Relaxed point defects in CaZrV2O8 (I-4m2)

Each is one defect in a periodic cell, named by the atoms that it adds and removes. Nearby atoms may have rearranged, and its site needn't be the most stable one. Unless it was free, the lattice is the bulk crystal's, which may come from another functional.

One O vacancy (Ca6O47V12Zr6, charge +1, atomic moments summing to 0.9 μB), loosely relaxed in r2SCAN:
71
Lattice="7.0106 -7.0106 0 3.5053 -3.5053 9.215 -3.5053 -10.516 3.0717" pbc="T T T"
O 2.17 -3.471 0.987
V 3.572 -7.001 1.53
Zr 0.047 -3.561 1.524
O 0.145 -8.418 2.005
O 7.05 -8.442 2.009
O 0.068 -5.665 2.063
O 3.532 -15.27 2.701
O 3.547 -12.753 2.728
O 3.545 -8.26 2.702
O 3.549 -5.756 2.698
V 7.036 -7.065 3.028
Ca 3.576 -10.5 3.133
V 0.071 -7.063 3.063
O -0.882 -10.444 3.337
O 5.805 -10.563 3.436
O 1.298 -3.526 3.43
O 5.672 -6.975 4.046
O 5.684 -14.081 4.061
O 1.434 -14.008 4.051
O 1.432 -7.034 4.109
Zr 3.567 -14.02 4.572
V 7.063 -10.54 4.603
Zr 3.528 -7.007 4.603
O 3.822 -16.231 5.054
O 3.487 -11.898 5.129
V -0.907 -10.5 5.075
O 3.499 -9.151 5.119
O 3.513 -4.883 5.096
O 7.044 -9.262 5.739
O -0.031 -11.762 5.76
O 7.065 -11.769 5.797
O -0.049 -9.258 5.983
Ca 0.044 -14.01 6.103
V 3.523 -10.519 6.157
Ca 0.061 -7.015 6.187
O 2.31 -14.162 6.418
O 4.806 -13.961 6.467
O 2.305 -7.014 6.521
O 4.806 -7.022 6.48
O 4.987 -17.614 7.046
O 4.927 -10.506 7.141
O 9.16 -10.489 7.146
O 2.174 -10.513 7.216
V 3.539 -14.036 7.598
Zr 7.049 -10.491 7.677
V 3.566 -7.027 7.671
Zr 0.125 -10.46 7.766
O 0.072 -12.629 8.18
O 7.059 -8.357 8.169
O 7.014 -15.358 8.339
O 6.991 -12.615 8.256
O 3.602 -15.285 8.764
O 3.451 -12.778 8.765
O 3.557 -5.769 8.821
O 3.534 -8.271 8.859
Ca 3.563 -17.534 9.195
V 0.003 -14.017 9.174
Ca 3.591 -10.523 9.22
V 6.985 -13.964 9.319
O 5.828 -17.519 9.567
O 5.837 -10.474 9.562
O 8.355 -10.49 9.607
O 1.329 -10.499 9.652
O 1.39 -14.054 10.205
O 8.405 -13.97 10.268
O 5.612 -13.985 10.428
Zr 3.462 -14.009 10.603
V 7.05 -17.509 10.772
O 3.6 -16.099 11.225
Ca 0.089 -14.039 12.215
V 3.556 -17.482 12.255

One Ca vacancy (Ca5O48V12Zr6, charge -2), relaxed in r2SCAN:
71
Lattice="7.0106 -7.0106 0 3.5053 -3.5053 9.215 -3.5053 -10.516 3.0717" pbc="T T T"
O 2.131 -3.511 1.021
V 3.542 -7.005 1.525
Zr 0 -3.455 1.508
O 0.008 -5.622 2.047
O 7.008 -8.463 2.108
O 0.017 -8.383 2.056
O 3.507 -15.282 2.705
O 3.5 -12.773 2.692
O 3.527 -8.262 2.704
O 3.543 -5.749 2.714
V 0.005 -14.023 3.073
Ca 3.495 -10.513 3.075
V 0.015 -6.997 3.068
Ca 3.509 -3.509 3.113
O 5.744 -10.55 3.447
O -1.266 -10.521 3.443
O 1.243 -10.521 3.449
O 1.252 -3.536 3.451
O 1.382 -14.012 4.095
O 5.644 -14.01 4.087
O 1.399 -6.998 4.085
O 5.643 -7.007 4.058
Zr 3.512 -14.063 4.58
V -0.038 -10.528 4.596
V 7 -10.529 4.608
Zr 3.542 -6.984 4.608
O 3.51 -11.894 5.124
O 3.514 -9.126 5.131
O 3.514 -16.07 5.18
O 3.515 -4.881 5.161
O -0.028 -11.785 5.785
O 6.981 -11.786 5.767
O -0.027 -9.273 5.776
O 6.975 -9.269 5.767
V 3.508 -17.525 6.067
V 3.507 -10.516 6.145
Ca 0.018 -7.027 6.144
V 3.505 -3.51 6.222
O 2.26 -13.989 6.523
O 4.778 -13.993 6.521
O 2.263 -6.989 6.511
O 4.776 -6.981 6.505
O 4.879 -17.533 7.129
O 9.06 -10.52 7.106
O 2.116 -10.517 7.157
O 4.885 -10.516 7.166
V 3.522 -14.011 7.681
Zr -0.027 -10.555 7.68
Zr 7.052 -10.522 7.708
V 3.519 -6.971 7.692
O 7.007 -15.423 8.204
O -0.001 -12.657 8.228
O 7.005 -12.656 8.199
O 7.013 -8.391 8.197
O 3.533 -15.273 8.837
O 3.539 -12.755 8.842
O 3.511 -8.252 8.84
O 3.509 -5.743 8.844
Ca 3.511 -17.529 9.175
V 6.999 -14.038 9.219
Ca 3.505 -10.505 9.214
O 5.751 -17.563 9.572
O 1.253 -10.546 9.586
O 5.766 -10.51 9.592
O 8.275 -10.522 9.587
O 1.453 -14.012 10.183
O 5.623 -14.027 10.238
O 8.384 -14.033 10.235
V 7.005 -17.562 10.763
Zr 3.455 -14.02 10.78
O 3.518 -16.151 11.266
